Relaxed structures: Fm-3m GdSb(100) on Fm-3m PbS(100)

5 cells of GdSb(100) on 5 of PbS(100), with [03-1] along [01-3]; the film is strained by −4.5% and −4.5% in the plane and +0.7% along its normal. The learned potential PET-MAD placed the film on the substrate, for up to three pairs of terminations. DFT then relaxed up to 6 Å on each side of the interface, with the rest of the substrate held and the rest of the film rigid, and the same atoms of each slab alone.

The interface (20 Gd, 40 Pb, 40 S and 20 Sb atoms), relaxed in r2SCAN+rVV10:
120
Lattice="4.2033 8.4066 0 -8.4066 4.2033 0 0 0 48" pbc="T T F"
Pb -2.097 2.104 7.195
S -8.4 4.211 7.241
S -4.197 4.211 7.241
S 0.006 4.211 7.241
Pb -6.3 6.307 7.195
Pb -2.097 6.307 7.195
Pb 2.106 6.307 7.195
S -4.197 8.414 7.241
S 0.006 8.414 7.241
Pb -2.097 10.511 7.195
S -2.096 2.099 9.972
Pb -4.201 4.201 10.016
Pb 0.003 4.201 10.016
S -6.3 6.302 9.972
S -2.096 6.302 9.972
S 2.107 6.302 9.972
Pb -4.201 8.404 10.016
Pb 0.003 8.404 10.016
S -2.096 10.505 9.972
Pb -4.201 12.607 10.016
S 0 0 13.125
Pb -2.102 2.102 13.125
S -4.203 4.203 13.125
S 0 4.203 13.125
Pb -6.305 6.305 13.125
Pb -2.102 6.305 13.125
Pb 2.102 6.305 13.125
S -4.203 8.407 13.125
S 0 8.407 13.125
Pb -2.102 10.508 13.125
Pb 0 0 16.097
S -2.102 2.102 16.097
Pb -4.203 4.203 16.097
Pb 0 4.203 16.097
S -6.305 6.305 16.097
S -2.102 6.305 16.097
S 2.102 6.305 16.097
Pb -4.203 8.407 16.097
Pb 0 8.407 16.097
S -2.102 10.508 16.097
S 0 0 19.07
Pb -2.102 2.102 19.07
S -4.203 4.203 19.07
S 0 4.203 19.07
Pb -6.305 6.305 19.07
Pb -2.102 6.305 19.07
Pb 2.102 6.305 19.07
S -4.203 8.407 19.07
S 0 8.407 19.07
Pb -2.102 10.508 19.07
Pb 0 0 22.042
S -2.102 2.102 22.042
Pb -4.203 4.203 22.042
Pb 0 4.203 22.042
S -6.305 6.305 22.042
S -2.102 6.305 22.042
S 2.102 6.305 22.042
Pb -4.203 8.407 22.042
Pb 0 8.407 22.042
S -2.102 10.508 22.042
S 0.003 4.196 25.017
Pb -2.1 10.5 25.044
Pb -2.088 2.109 25.091
Pb -6.317 6.315 25.103
Pb -2.087 6.284 25.086
Pb 2.084 6.285 25.098
S -0.015 8.426 25.141
S -4.233 4.179 25.158
S -4.178 8.416 25.164
S -4.185 12.573 25.184
S -2.047 2.078 27.873
S -2.12 6.233 27.866
S 2.03 6.327 27.898
S -6.274 6.36 27.903
Pb -0.003 4.184 27.953
Pb -4.279 4.263 27.993
Pb -4.118 8.331 27.997
Pb 4.136 8.314 28.005
Pb 0.068 8.473 27.986
S -2.104 10.493 28.193
Gd -2.073 10.401 31.054
Sb 0.025 4.09 31.239
Sb -5.852 4.93 31.232
Sb -2.498 7.456 31.215
Sb 0.871 9.97 31.22
Sb -5.011 10.82 31.227
Gd 0.463 7.033 31.434
Gd -5.436 7.861 31.441
Gd -0.402 1.147 31.471
Gd -2.916 4.522 31.463
Gd 0.03 4.091 34.432
Gd -5.858 4.91 34.413
Gd -2.49 7.473 34.408
Gd 0.848 9.975 34.41
Sb -2.073 10.395 34.443
Gd -4.996 10.811 34.41
Sb -0.395 1.149 34.509
Sb -2.912 4.513 34.505
Sb 0.452 7.03 34.494
Sb -5.437 7.869 34.498
Sb 0.029 4.089 37.539
Sb -5.856 4.929 37.539
Sb -2.493 7.452 37.539
Sb 0.869 9.973 37.539
Sb -5.015 10.814 37.539
Gd -0.392 1.145 37.635
Gd -2.914 4.508 37.635
Gd 0.449 7.029 37.635
Gd -5.436 7.87 37.635
Gd -2.073 10.392 37.635
Gd 0.026 4.088 40.546
Gd -5.858 4.929 40.546
Gd -2.496 7.451 40.546
Gd 0.867 9.973 40.546
Gd -5.018 10.813 40.546
Sb -0.392 1.146 40.865
Sb -2.914 4.509 40.865
Sb 0.448 7.031 40.865
Sb -5.436 7.871 40.865
Sb -2.074 10.393 40.865

The strained slab of Fm-3m GdSb(100) alone (20 Gd and 20 Sb atoms), relaxed in r2SCAN+rVV10:
40
Lattice="4.2033 8.4066 0 -8.4066 4.2033 0 0 0 23.04" pbc="T T F"
Sb 0.028 4.083 6.654
Sb -5.856 4.924 6.654
Sb -2.494 7.446 6.654
Sb 0.869 9.968 6.654
Sb -5.016 10.809 6.654
Gd -0.392 1.141 6.936
Gd -2.914 4.503 6.936
Gd 0.448 7.025 6.936
Gd -5.436 7.866 6.936
Gd -2.074 10.388 6.936
Gd 0.027 4.081 9.881
Gd -5.857 4.922 9.881
Gd -2.495 7.444 9.881
Gd 0.868 9.966 9.881
Gd -5.017 10.807 9.881
Sb -0.393 1.139 9.993
Sb -2.915 4.502 9.993
Sb 0.447 7.024 9.993
Sb -5.437 7.864 9.993
Sb -2.075 10.386 9.993
Sb 0.026 4.079 13.024
Sb -5.859 4.92 13.024
Sb -2.496 7.442 13.024
Sb 0.867 9.964 13.024
Sb -5.018 10.805 13.024
Gd -0.394 1.135 13.12
Gd -2.916 4.498 13.12
Gd 0.446 7.02 13.12
Gd -5.438 7.86 13.12
Gd -2.076 10.383 13.12
Gd 0.024 4.078 16.031
Gd -5.861 4.919 16.031
Gd -2.498 7.441 16.031
Gd 0.864 9.963 16.031
Gd -5.02 10.803 16.031
Sb -0.395 1.136 16.349
Sb -2.917 4.499 16.349
Sb 0.446 7.021 16.349
Sb -5.439 7.862 16.349
Sb -2.076 10.384 16.349
